Relaxed surfaces of Ge2SeTe2 (Fdd2)

Miller indices refer to the conventional cell with roughly a = 9.1 Å, b = 12.4 Å, c = 23.4 Å. A slab's termination, or an adsorbate's site, needn't be the most stable one. Unless it was free, the lattice is the bulk crystal's, which may come from another functional.

A (111) slab (16 Ge, 8 Se and 16 Te atoms), relaxed in r2SCAN+rVV10 with the first 12 atoms held:
40
Lattice="7.6084 0 0 -2.657 12.3648 0 0 0 27.9184" pbc="T T F"
Se 4.342 11.442 11.753
Ge 1.507 3.125 12.438
Te 2.874 0.937 12.521
Te 6.629 2.752 13.038
Ge 1.465 6.643 13.512
Se 2.672 4.615 13.853
Te -1.075 6.645 14.065
Te 2.926 8.424 14.701
Se -1.322 10.341 15.34
Te 2.802 12.311 15.748
Ge -0.8 8.176 16.126
Te 1.705 1.739 16.338
Te -0.146 9.002 7.565
Te 5.313 10.644 7.692
Se 3.708 0.194 8.44
Te 0.195 2.112 8.868
Ge 1.383 10.366 9.258
Te 4.005 3.948 9.475
Se 0.372 5.973 9.761
Ge 3.836 10.071 9.802
Ge 1.514 3.928 10.144
Ge 4.18 1.512 10.342
Te 4.111 7.645 10.621
Ge 6.506 1.254 10.949
Ge 1.577 7.44 11.222
Te 0.304 9.692 11.522
Se 5.593 3.721 16.601
Ge 1.523 7.949 16.848
Ge 6.815 1.739 17.007
Ge -0.788 11.691 17.238
Te 1.65 5.458 17.661
Ge 1.55 11.512 17.879
Te 5.379 7.396 18.114
Ge -0.984 5.126 18.205
Se 2.031 9.32 18.698
Ge 6.872 1.115 19.354
Te -2.131 11.217 19.392
Te 4.405 0.658 19.972
Ge 0.232 4.945 20.334
Se 0.467 2.584 20.765

A (135) slab (32 Ge, 16 Se and 32 Te atoms), relaxed in r2SCAN+rVV10 with the first 30 atoms held:
80
Lattice="14.8193 0 0 -5.6428 15.0474 0 0 0 25.7528" pbc="T T F"
Te 8.371 3.687 10.775
Ge 2.919 6.324 10.769
Ge 0.358 13.775 10.862
Se 4.867 0.763 11.251
Te -3.73 13.231 11.259
Ge 1.771 10.54 11.361
Te 7.558 10.583 11.572
Ge 9.917 5.337 12.023
Te 1.086 5.061 12.081
Se 4.384 7.628 12.086
Te 12.65 2.421 12.383
Se 3.877 14.941 12.354
Ge 8.372 1.953 12.712
Te 0.196 12.041 12.771
Se 8.453 6.923 12.982
Te -2.907 9.419 13.049
Ge 2.88 9.204 13.057
Ge 6.015 1.592 13.169
Te 5.116 4.011 13.413
Ge -3.892 11.781 13.392
Te 1.737 1.382 13.701
Ge 11.104 4.02 13.695
Ge 8.543 11.47 13.788
Te 4.455 10.927 14.185
Se 7.409 13.506 14.176
Ge 9.956 8.236 14.286
Te 0.924 8.279 14.497
Ge 3.282 3.032 14.948
Te 9.27 2.756 15.006
Se 12.568 5.324 15.012
Ge 0.48 1.388 6.742
Te -4.63 13.864 6.873
Ge 0.807 14.584 6.995
Ge 5.003 6.487 7.262
Se 7.151 10.879 7.372
Te 3.565 8.734 7.658
Te 0.376 5.887 7.81
Ge 13.326 1.239 8.204
Ge 8.383 9.089 8.224
Te 8.457 0.496 8.318
Se 11.765 3.002 8.309
Ge 8.4 12.729 8.341
Te -0.595 13.088 8.571
Te 7.239 6.959 8.836
Ge 1.774 7.662 9.103
Se 10.486 9.642 9.093
Se 0.673 1.936 9.365
Te 4.493 4.846 9.385
Te 6.713 14.282 9.492
Ge 0.139 4.27 9.804
Te 3.615 11.736 9.959
Se 0.25 9.195 10.103
Ge 9.487 11.565 10.159
Ge 12.619 3.989 10.288
Te 11.643 6.371 10.433
Ge 2.72 14.11 10.46
Se -2.774 12.682 15.277
Te 6.076 0.422 15.533
Te 8.425 9.766 15.715
Ge -3.918 14.737 15.672
Se 1.956 4.741 15.797
Ge 10.877 6.687 15.93
Te 5.594 6.996 15.859
Te 12.757 1.548 16.096
Te 3.893 13.383 16.111
Ge 8.498 14.416 16.095
Ge 4.471 9.276 16.291
Ge 4.385 1.974 16.773
Ge 2.118 8.915 16.752
Ge 3.733 5.636 17.085
Te 9.181 5.372 17.302
Ge 5.65 14.808 17.363
Se 1.322 10.882 17.707
Te 2.598 0.54 17.95
Se 5.059 3.848 18.087
Se 5.235 10.336 18.195
Te 7.632 13.341 18.266
Te 10.994 7.284 18.391
Ge 3.428 11.977 18.469
Te 2.272 7.109 18.629

A (110) slab (24 Ge, 12 Se and 24 Te atoms), relaxed in r2SCAN+rVV10:
60
Lattice="7.6084 0 0 0 23.6417 0 0 0 25.7829" pbc="T T F"
Te 5 11.57 7.103
Se 4.998 19.64 7.279
Te 4.989 15.681 7.367
Te 1.079 17.617 7.429
Se 0.815 13.663 7.456
Te 7.13 9.975 7.598
Ge 6.218 17.814 8.149
Ge 5.503 21.779 8.291
Ge 1.061 11.745 8.823
Ge 1.299 15.494 8.897
Ge 3.524 11.555 9.272
Ge 3.627 15.388 9.543
Ge 6.663 21.204 10.387
Ge 6.279 17.609 10.574
Se 0.271 7.753 10.748
Se 4.007 13.38 10.754
Te 3.969 9.577 10.865
Te 4 21.467 10.854
Te 0.198 3.803 11.033
Te 3.965 5.71 10.961
Se 3.711 1.797 11.112
Te 0.129 11.775 11.247
Te 0.026 15.495 11.161
Te 3.807 17.319 11.265
Te 0.312 23.294 11.256
Se 7.493 19.364 11.621
Ge 1.49 5.945 11.675
Ge 1.484 9.598 11.669
Ge 4.186 23.536 12.43
Ge 4.156 3.663 12.533
Ge 6.472 3.663 13.25
Ge 6.442 23.536 13.353
Ge 1.529 5.945 14.108
Ge 1.536 9.598 14.114
Se 3.135 19.364 14.162
Te 2.89 11.775 14.536
Te 6.821 17.319 14.518
Te 2.708 23.294 14.527
Te 2.994 15.495 14.622
Se 6.918 1.797 14.671
Te 2.822 3.803 14.75
Te 6.663 5.71 14.822
Te 6.659 9.577 14.918
Te 6.628 21.467 14.929
Se 2.749 7.753 15.035
Se 6.621 13.38 15.029
Ge 4.349 17.609 15.209
Ge 3.965 21.204 15.396
Ge 7.001 15.388 16.24
Ge 7.104 11.555 16.511
Ge 1.721 15.494 16.886
Ge 1.959 11.745 16.96
Ge 5.125 21.779 17.492
Ge 4.411 17.814 17.634
Te 3.498 9.975 18.185
Se 2.204 13.663 18.327
Te 5.639 15.681 18.416
Te 1.94 17.617 18.354
Se 5.63 19.64 18.504
Te 5.628 11.57 18.68

A (101) slab (24 Ge, 12 Se and 24 Te atoms), relaxed in r2SCAN+rVV10 with the first 26 atoms held:
60
Lattice="12.2754 0 0 0 12.6471 0 0 0 28.5212" pbc="T T F"
Te 3.023 1.91 11.562
Te 6.183 8.234 11.562
Ge 6.891 1.462 12.279
Ge 2.316 7.785 12.279
Se 9.531 5.663 12.687
Se 11.951 11.986 12.687
Se 2.745 5.549 12.986
Se 6.462 11.872 12.986
Ge 9.929 3.436 13.367
Ge 11.553 9.76 13.367
Te 0.063 2.941 14.161
Te 9.144 9.264 14.161
Te 6.075 2.896 14.278
Te 3.132 9.22 14.278
Ge 11.522 0.54 14.701
Ge 9.96 6.864 14.701
Ge 8.484 2.739 15.201
Ge 0.723 9.062 15.201
Te 3.114 0.399 15.535
Te 6.092 6.723 15.535
Te 9.161 0.312 15.765
Te 0.045 6.635 15.765
Ge 8.453 6.187 16.481
Ge 0.753 12.51 16.481
Se 3.393 4.064 16.889
Se 5.814 10.388 16.889
Te 1.938 3.591 7.674
Te 7.269 9.914 7.674
Se 5.758 0.895 8.432
Se 3.448 7.219 8.432
Ge 3.683 4.972 9.096
Ge 5.524 11.295 9.096
Te 6.132 4.391 9.581
Te 0.18 4.5 9.595
Te 3.075 10.715 9.581
Te 9.027 10.823 9.595
Ge 5.373 2.077 10.455
Ge 3.833 8.4 10.455
Ge 2.367 4.34 11.016
Ge 6.84 10.664 11.016
Te 9.26 1.975 11.346
Te 12.222 8.298 11.346
Se 8.866 3.956 17.187
Se 0.34 10.279 17.187
Ge 3.841 1.832 17.557
Ge 5.366 8.156 17.557
Te 6.283 1.366 18.277
Te 2.924 7.69 18.277
Te 0.11 1.191 18.624
Te 9.096 7.515 18.624
Ge 3.441 5.237 18.928
Ge 5.765 11.561 18.928
Ge 2.551 1.173 19.508
Ge 6.656 7.497 19.508
Te 5.945 5.014 19.936
Te 3.262 11.338 19.936
Ge 3.32 4.779 21.339
Ge 5.886 11.103 21.339
Se 2.996 2.371 21.488
Se 6.21 8.695 21.488

A (137) slab (40 Ge, 20 Se and 40 Te atoms), relaxed in r2SCAN+rVV10 with the first 39 atoms held:
100
Lattice="14.8193 0 0 0.9916 17.5969 0 0 0 26.7233" pbc="T T F"
Ge 9.515 8.036 11.037
Te 3.727 8.25 11.065
Te 6.831 10.881 11.226
Se 10.511 13.81 11.297
Te 13.641 16.297 11.746
Ge 2.743 10.522 11.796
Te 1.086 1.354 11.887
Ge 9.917 1.636 11.875
Ge 9.363 15.781 11.992
Ge 1.771 6.877 12.088
Ge 15.177 10.149 12.134
Se 4.384 3.885 12.319
Te 7.558 6.884 12.303
Te 11.089 9.548 12.435
Ge 7.006 15.35 12.383
Se 14.043 12.092 12.855
Te 2.728 15.054 12.873
Te 5.116 0.098 13.026
Se 8.453 3.04 13.085
Ge 11.104 0.059 13.305
Ge 2.88 5.277 13.539
Te 11.912 5.491 13.567
Te 15.016 8.122 13.728
Se 3.877 11.051 13.799
Te 7.007 13.538 14.248
Ge 10.928 7.763 14.298
Te 10.262 16.192 14.388
Ge 4.274 16.474 14.377
Ge 2.729 13.022 14.494
Ge 9.956 4.118 14.59
Ge 8.543 7.39 14.636
Se 12.568 1.126 14.821
Te 0.924 4.125 14.805
Te 4.455 6.789 14.937
Ge 15.191 12.591 14.885
Se 7.409 9.333 15.357
Te 10.913 12.295 15.375
Te 14.293 14.936 15.528
Se 1.818 0.282 15.587
Se 1.715 10.311 6.511
Te 15.439 12.859 6.663
Te 6.682 13.109 7.062
Te 8.755 14.905 7.362
Ge 14.831 15.542 7.544
Ge 8.928 6.46 7.694
Te 0.459 2.849 7.788
Se 12.911 16.9 7.933
Se 7.216 8.209 8.102
Te 3.821 5.654 8.238
Te 10.279 11.015 8.55
Ge 1.178 11.172 8.578
Se 1.931 16.41 8.632
Ge 5.498 3.825 8.78
Te 7.896 4.176 9.058
Te 4.619 1.498 9.338
Ge 9.329 13.272 9.334
Ge 1.845 4.349 9.362
Ge 0.166 0.904 9.496
Se 10.629 6.652 9.497
Ge 8.373 9.585 9.6
Ge 6.968 12.922 9.668
Te 14.17 9.798 9.781
Ge 12.632 0.499 9.87
Te 2.947 12.371 10.014
Te 8.481 0.162 10.316
Te 11.653 2.841 10.391
Se 5.799 14.838 10.418
Se 0.348 5.789 10.487
Ge 2.936 2.766 10.845
Ge 5.519 14.969 15.821
Ge 11.317 2.71 16.034
Te 5.216 2.679 16.182
Te 8.422 5.376 16.264
Se 12.016 8.26 16.334
Te 14.944 10.788 16.704
Ge 4.266 5.042 16.894
Te 3.666 13.501 16.868
Ge 10.996 10.299 17.017
Ge 12.627 13.528 16.97
Ge 1.877 4.686 17.133
Ge 3.253 1.154 17.243
Te 12.902 4.233 17.297
Se 7.011 16.039 17.338
Ge 8.617 9.798 17.368
Se 11.054 15.21 17.938
Te 7.126 11.832 18.055
Te 9.986 1.65 18.175
Se 0.956 6.549 18.188
Ge 12.347 17.061 18.183
Te 3.363 9.622 18.287
Te 13.711 0.197 18.425
Ge 5.332 0.504 18.388
Ge 5.79 9.731 18.62
Te 1.685 2.608 18.711
Ge 13.968 12.335 18.71
Te 7.592 7.938 18.929
Se 4.789 5.772 19.053
Ge 12.461 2.526 19.33
Te 11.898 10.779 19.35
Ge 2.853 7.191 19.693

A (011) slab (16 Ge, 8 Se and 16 Te atoms), relaxed in r2SCAN+rVV10 with the first 16 atoms held:
40
Lattice="8.9924 0 0 0 13.3193 0 0 0 25.2657" pbc="T T F"
Ge 3.515 4.464 10.634
Ge 7.725 11.124 10.634
Ge 5.792 1.749 11.019
Ge 5.448 8.409 11.019
Se 2.088 6.28 11.128
Se 0.16 12.94 11.128
Ge 7.696 1.055 12.356
Ge 3.544 7.715 12.356
Te 0.063 3.251 12.577
Te 2.186 9.911 12.577
Te 4.434 3.194 12.689
Te 6.807 9.853 12.689
Te 2.371 0.154 14.447
Te 8.869 6.814 14.447
Te 6.621 0.113 14.527
Te 4.619 6.772 14.527
Te 3.896 5.667 7.345
Te 7.344 12.326 7.345
Te 2.561 3.501 8.393
Te 8.679 10.161 8.393
Te 6.897 3.017 9.035
Te 4.344 9.677 9.035
Ge 5.483 5.159 9.376
Ge 5.757 11.818 9.376
Se 4.26 0.065 10.332
Se 6.98 6.724 10.332
Ge 1.006 2.343 14.811
Ge 1.242 9.002 14.811
Ge 7.952 1.784 16.012
Se 2.457 3.786 15.978
Ge 3.289 8.444 16.012
Se 8.784 10.445 15.978
Se 6.544 3.666 16.377
Se 4.696 10.325 16.377
Ge 0.975 5.537 16.603
Ge 1.273 12.197 16.603
Ge 7.533 5.81 16.965
Ge 3.708 12.47 16.965
Te 8.81 0.468 18.056
Te 2.43 7.128 18.056

A (100) slab (24 Ge, 12 Se and 24 Te atoms), relaxed in r2SCAN+rVV10:
60
Lattice="12.2754 0 0 -6.1377 11.8209 0 0 0 28.0692" pbc="T T F"
Se -0.338 1.818 7.101
Te -1.119 5.7 7.104
Te 6.465 9.599 7.46
Ge 8.569 5.911 7.993
Ge -1.189 3.599 8.488
Ge 5.495 11.79 8.51
Se 3.383 7.626 9.256
Te 3.039 11.558 9.275
Te 2.859 3.737 9.397
Te 8.745 3.593 9.474
Ge -4.319 9.308 9.554
Se -3.044 7.455 9.924
Te -3.07 11.552 9.998
Ge 0.426 3.77 10.352
Ge 0.6 0.226 10.61
Ge 3.677 5.788 10.723
Ge 3.709 9.495 10.657
Te 6.127 5.625 11.526
Se 5.745 1.832 11.686
Te -0.148 9.726 11.656
Te 6.17 9.706 11.715
Te -0.138 5.82 11.85
Se 0.051 2.01 11.994
Ge 2.268 9.577 12.619
Ge 2.292 5.886 12.719
Ge 5.353 3.709 13.102
Ge -0.762 11.795 13.09
Te 9.263 3.907 13.851
Te 3.105 11.675 13.882
Se -2.771 7.767 13.991
Se 2.771 7.767 14.079
Te 3.012 3.907 14.218
Te -3.105 11.675 14.187
Ge 6.923 3.709 14.967
Ge 0.762 11.795 14.98
Ge -2.292 5.886 15.35
Ge -2.268 9.577 15.45
Se -0.051 2.01 16.075
Te 0.138 5.82 16.22
Se 6.531 1.832 16.384
Te 0.148 9.726 16.413
Te 6.106 9.706 16.354
Te 6.148 5.625 16.543
Ge 8.598 5.788 17.347
Ge -3.709 9.495 17.412
Ge 11.675 0.226 17.459
Ge -0.426 3.77 17.717
Se 3.044 7.455 18.145
Te 3.07 11.552 18.071
Ge 4.319 9.308 18.515
Te 3.531 3.593 18.595
Te 9.416 3.737 18.672
Se -3.383 7.626 18.813
Te -3.039 11.558 18.794
Ge 1.189 3.599 19.581
Ge -5.495 11.79 19.559
Ge 3.706 5.911 20.076
Te 5.811 9.599 20.609
Se 0.338 1.818 20.968
Te 1.119 5.7 20.965

A (137) slab (40 Ge, 20 Se and 40 Te atoms), relaxed in r2SCAN+rVV10 with the first 38 atoms held:
100
Lattice="14.8193 0 0 0.9916 17.5969 0 0 0 26.6737" pbc="T T F"
Ge 2.88 5.277 11.083
Te 11.912 5.491 11.111
Te 15.016 8.122 11.272
Se 3.877 11.051 11.343
Ge 10.928 7.763 11.842
Te 7.007 13.538 11.792
Te 10.262 16.192 11.933
Ge 4.274 16.474 11.921
Ge 2.729 13.022 12.038
Ge 9.956 4.118 12.134
Ge 8.543 7.39 12.18
Te 0.924 4.125 12.349
Se 12.568 1.126 12.365
Ge 15.191 12.591 12.429
Te 4.455 6.789 12.481
Se 7.409 9.333 12.901
Te 10.913 12.295 12.919
Se 1.818 0.282 13.131
Te 14.293 14.936 13.072
Ge 5.461 14.897 13.351
Ge 11.065 2.518 13.585
Te 5.278 2.732 13.613
Te 8.381 5.363 13.774
Se 12.062 8.292 13.845
Ge 4.293 5.004 14.344
Te 15.192 10.779 14.294
Te 3.628 13.433 14.435
Ge 12.459 13.715 14.423
Ge 10.914 10.263 14.54
Ge 3.321 1.359 14.636
Ge 1.909 4.631 14.682
Te 9.109 1.367 14.851
Ge 8.557 9.832 14.931
Se 6.926 15.964 14.867
Te 12.64 4.03 14.983
Se 0.774 6.574 15.403
Te 4.279 9.537 15.421
Te 7.658 12.177 15.574
Te 14.889 10.319 7.103
Se 9.796 4.961 7.179
Te 2.172 12.09 7.367
Te 8.664 0.03 7.839
Ge 2.291 3.664 7.773
Ge 10.301 9.084 7.908
Se 6.324 13.864 8.037
Te 11.895 2.973 8.192
Se 0.577 5.434 8.172
Ge 8.163 12.398 8.223
Ge 9.74 6.703 8.568
Te 3.686 8.228 8.621
Te 7.701 9.875 8.61
Ge 13.639 1.169 8.926
Se 10.15 13.48 8.904
Te 1.256 1.384 9.108
Ge 10.027 1.603 9.392
Ge 2.716 10.489 9.374
Te 13.841 16.361 9.402
Ge 9.353 15.685 9.547
Se 4.014 3.908 9.551
Ge 1.741 6.821 9.65
Ge 15.169 10.163 9.713
Te 7.419 6.802 9.899
Ge 6.986 15.269 9.886
Te 11.455 9.671 10.217
Te 4.996 0.017 10.333
Se 14.085 12.157 10.403
Te 2.829 15.003 10.37
Se 8.518 3.007 10.569
Ge 11.126 0.006 10.864
Se 10.945 15.101 15.595
Ge 13.704 12.212 15.871
Ge 5.333 17.255 16.043
Te 14.37 17.498 16.177
Te 1.791 2.613 16.313
Se 5.404 5.493 16.366
Te 8.337 8.013 16.738
Ge 12.463 2.271 16.926
Te 11.859 10.728 16.913
Ge 5.948 10.801 17.009
Ge 4.381 7.531 17.063
Te 3.519 15.659 17.138
Ge 10.075 1.931 17.183
Ge 12.377 16.003 17.244
Ge 1.996 7.037 17.409
Se 15.181 13.283 17.397
Te 5.767 0.336 18.132
Te 0.524 9.08 18.111
Se 9.164 3.817 18.201
Te 11.574 6.865 18.349
Se 4.493 12.237 18.372
Ge 14.465 15.383 18.386
Ge 13.997 6.984 18.675
Ge 7.325 9.578 18.68
Ge 5.502 15.775 18.687
Te 10.877 17.469 18.734
Te 0.971 5.182 18.976
Se 12.998 3.008 19.077
Te 5.322 7.98 19.389
Te 6.299 13.505 19.564
Ge 11.056 4.416 19.724
